Relaxed structures: P-3m1 SnS2(0001) on I-42d AgAlS2(110)

7 cells of SnS2(0001) on 2 of AgAlS2(110), with [1-100] along [1-11]; the film is strained by +3.1% and −1.1% in the plane and −0.6% along its normal. The learned potential PET-MAD placed the film on the substrate, for up to three pairs of terminations. DFT then relaxed up to 6 Å on each side of the interface, with the rest of the substrate held and the rest of the film rigid, and the same atoms of each slab alone.

The interface (18 Ag, 18 Al, 92 S and 28 Sn atoms), relaxed in r2SCAN+rVV10:
156
Lattice="6.5342 0 0 -3.0976 12.696 0 0 0 53.76" pbc="T T F"
S 4.639 3.828 6.828
S 3.09 10.176 6.828
S 2.456 0.876 7.492
S 0.907 7.224 7.492
Ag -1.298 5.989 7.809
Ag -2.847 12.337 7.809
Al 2.968 2.999 7.871
Al 1.419 9.347 7.871
Ag 5.514 3.275 9.127
Ag 3.965 9.623 9.127
S 1.521 4.042 9.21
S -0.028 10.39 9.21
Al 1.729 6.293 9.349
Al 0.18 12.641 9.349
S 5.388 0.724 9.599
S 3.84 7.072 9.599
S 2.159 0.625 11.207
S 0.61 6.973 11.207
Al 0.005 0.001 11.392
Ag 2.505 3.14 11.402
Al -1.544 6.349 11.392
Ag 0.956 9.488 11.402
S 4.874 4.096 11.526
S 3.325 10.443 11.526
S 5.634 0.933 13.223
S 4.085 7.281 13.223
Ag 3.267 0 13.401
Al -0.774 3.174 13.401
Ag 1.718 6.348 13.401
Al -2.323 9.522 13.401
S 1.372 3.828 13.579
S -0.176 10.175 13.579
S 4.639 3.828 15.241
S 3.091 10.175 15.241
Ag 0 0 15.419
Al 2.493 3.174 15.419
Ag -1.549 6.348 15.419
Al 0.944 9.522 15.419
S 2.367 0.933 15.597
S 0.818 7.281 15.597
S 1.592 4.107 17.259
S 0.043 10.455 17.259
Al 3.267 0 17.437
Ag -0.774 3.174 17.437
Al 1.718 6.348 17.437
Ag -2.323 9.522 17.437
S 5.414 0.654 17.615
S 3.865 7.002 17.615
S 2.131 0.692 19.25
S 0.6 6.97 19.298
Al 4.974 6.336 19.447
Ag 0.938 9.488 19.442
Al 6.526 0.009 19.458
Ag 2.448 3.223 19.513
S 4.85 4.093 19.639
S 3.299 10.466 19.598
S 4.03 7.322 21.235
S 5.675 0.929 21.324
Al -2.298 9.568 21.442
Ag 3.205 0.27 21.504
Al -0.762 3.17 21.488
S -0.182 10.342 21.581
S 1.344 3.992 21.694
Ag 1.59 6.613 21.671
Al 1.162 9.175 22.898
Al 2.68 2.786 22.998
Ag -1.324 6.147 23.136
S 3.122 10.129 23.297
S 4.659 3.713 23.362
Ag 3.433 12.656 23.624
S 2.34 0.818 23.751
S 0.701 7.324 23.871
S 5.666 1.043 26.271
S 2.411 3.009 26.333
S -0.824 4.813 26.418
S -0.763 11.859 26.448
S 2.49 6.589 26.52
S -0.84 8.393 26.582
S 2.442 10.125 26.566
Sn 3.455 1.091 27.702
Sn 0.223 2.938 27.756
Sn 3.516 4.756 27.91
Sn 3.588 11.978 27.885
Sn 0.277 6.551 27.951
Sn 0.297 10.174 28.05
Sn 3.563 8.358 28.051
S 1.297 1.148 29.208
S 4.588 2.858 29.207
S 1.322 4.683 29.329
S 1.419 12.092 29.328
S 4.648 6.502 29.435
S 1.367 8.335 29.466
S -1.903 10.227 29.461
S 5.645 1.106 32.361
S 2.402 2.92 32.361
S -0.841 4.734 32.361
S 2.451 6.547 32.361
S -0.792 8.361 32.361
S 2.499 10.175 32.361
S -0.744 11.988 32.361
Sn 3.461 1.107 33.813
Sn 0.218 2.921 33.813
Sn 3.51 4.734 33.813
Sn 0.267 6.548 33.813
Sn 3.558 8.362 33.813
Sn 0.315 10.175 33.813
Sn 3.606 11.989 33.813
S 1.277 1.107 35.265
S 4.568 2.921 35.265
S 1.325 4.734 35.265
S 4.616 6.548 35.265
S 1.373 8.362 35.265
S -1.869 10.176 35.265
S 1.422 11.989 35.265
S 5.645 1.106 38.254
S 2.402 2.92 38.254
S -0.841 4.734 38.254
S 2.451 6.547 38.254
S -0.792 8.361 38.254
S 2.499 10.175 38.254
S -0.744 11.988 38.254
Sn 3.461 1.107 39.706
Sn 0.218 2.921 39.706
Sn 3.51 4.734 39.706
Sn 0.267 6.548 39.706
Sn 3.558 8.362 39.706
Sn 0.315 10.175 39.706
Sn 3.606 11.989 39.706
S 1.277 1.107 41.157
S 4.568 2.921 41.157
S 1.325 4.734 41.157
S 4.616 6.548 41.157
S 1.373 8.362 41.157
S -1.869 10.176 41.157
S 1.422 11.989 41.157
S 5.656 1.103 44.139
S 2.413 2.917 44.139
S -0.83 4.73 44.139
S 2.462 6.544 44.139
S -0.781 8.358 44.139
S 2.51 10.171 44.139
S -0.733 11.985 44.139
Sn 3.475 1.103 45.591
Sn 0.232 2.917 45.591
Sn 3.523 4.731 45.591
Sn 0.28 6.545 45.591
Sn 3.572 8.358 45.591
Sn 0.329 10.172 45.591
Sn -2.914 11.986 45.591
S 1.29 1.103 47.042
S 4.581 2.917 47.042
S 1.338 4.73 47.042
S 4.63 6.544 47.042
S 1.387 8.358 47.042
S -1.856 10.172 47.042
S 1.435 11.985 47.042

The strained slab of P-3m1 SnS2(0001) alone (56 S and 28 Sn atoms), relaxed in r2SCAN+rVV10:
84
Lattice="6.5342 0 0 -3.0976 12.696 0 0 0 33.6" pbc="T T F"
S 5.641 1.142 6.517
S 2.397 2.956 6.517
S -0.846 4.769 6.519
S 2.445 6.584 6.517
S -0.797 8.397 6.518
S 2.495 10.211 6.516
S -0.749 12.024 6.517
Sn 3.46 1.142 7.968
Sn 0.216 2.955 7.968
Sn 3.507 4.77 7.968
Sn 0.264 6.583 7.968
Sn 3.555 8.398 7.968
Sn 0.314 10.211 7.968
Sn -2.93 12.025 7.968
S 1.277 1.141 9.42
S 4.567 2.956 9.42
S 1.324 4.768 9.419
S 4.615 6.583 9.419
S 1.373 8.396 9.42
S -1.87 10.21 9.419
S 1.423 12.023 9.419
S 5.652 1.129 12.403
S 2.409 2.942 12.403
S -0.834 4.756 12.403
S 2.458 6.57 12.403
S -0.785 8.383 12.403
S 2.506 10.197 12.403
S -0.737 12.011 12.403
Sn 3.468 1.129 13.855
Sn 0.226 2.943 13.855
Sn 3.517 4.757 13.855
Sn 0.274 6.57 13.855
Sn 3.565 8.384 13.855
Sn 0.322 10.198 13.855
Sn -2.92 12.011 13.855
S 1.284 1.129 15.306
S 4.575 2.943 15.306
S 1.332 4.757 15.306
S 4.624 6.571 15.306
S 1.381 8.384 15.306
S -1.862 10.198 15.306
S 1.429 12.012 15.306
S 5.652 1.129 18.295
S 2.409 2.942 18.295
S -0.834 4.756 18.295
S 2.458 6.57 18.295
S -0.785 8.383 18.295
S 2.506 10.197 18.295
S -0.737 12.011 18.295
Sn 3.468 1.129 19.747
Sn 0.226 2.943 19.747
Sn 3.517 4.757 19.747
Sn 0.274 6.57 19.747
Sn 3.565 8.384 19.747
Sn 0.322 10.198 19.747
Sn -2.92 12.011 19.747
S 1.284 1.129 21.198
S 4.575 2.943 21.198
S 1.332 4.757 21.198
S 4.624 6.571 21.198
S 1.381 8.384 21.198
S -1.862 10.198 21.198
S 1.429 12.012 21.198
S 5.663 1.125 24.181
S 2.42 2.939 24.181
S -0.822 4.753 24.181
S 2.469 6.566 24.181
S -0.774 8.38 24.181
S 2.517 10.194 24.181
S -0.726 12.008 24.181
Sn 3.482 1.126 25.632
Sn 0.239 2.94 25.632
Sn 3.531 4.753 25.632
Sn 0.288 6.567 25.632
Sn 3.579 8.381 25.632
Sn 0.336 10.195 25.632
Sn -2.907 12.008 25.632
S 1.297 1.125 27.084
S 4.588 2.939 27.084
S 1.345 4.753 27.084
S 4.637 6.566 27.084
S 1.394 8.38 27.084
S -1.849 10.194 27.084
S 1.442 12.008 27.084
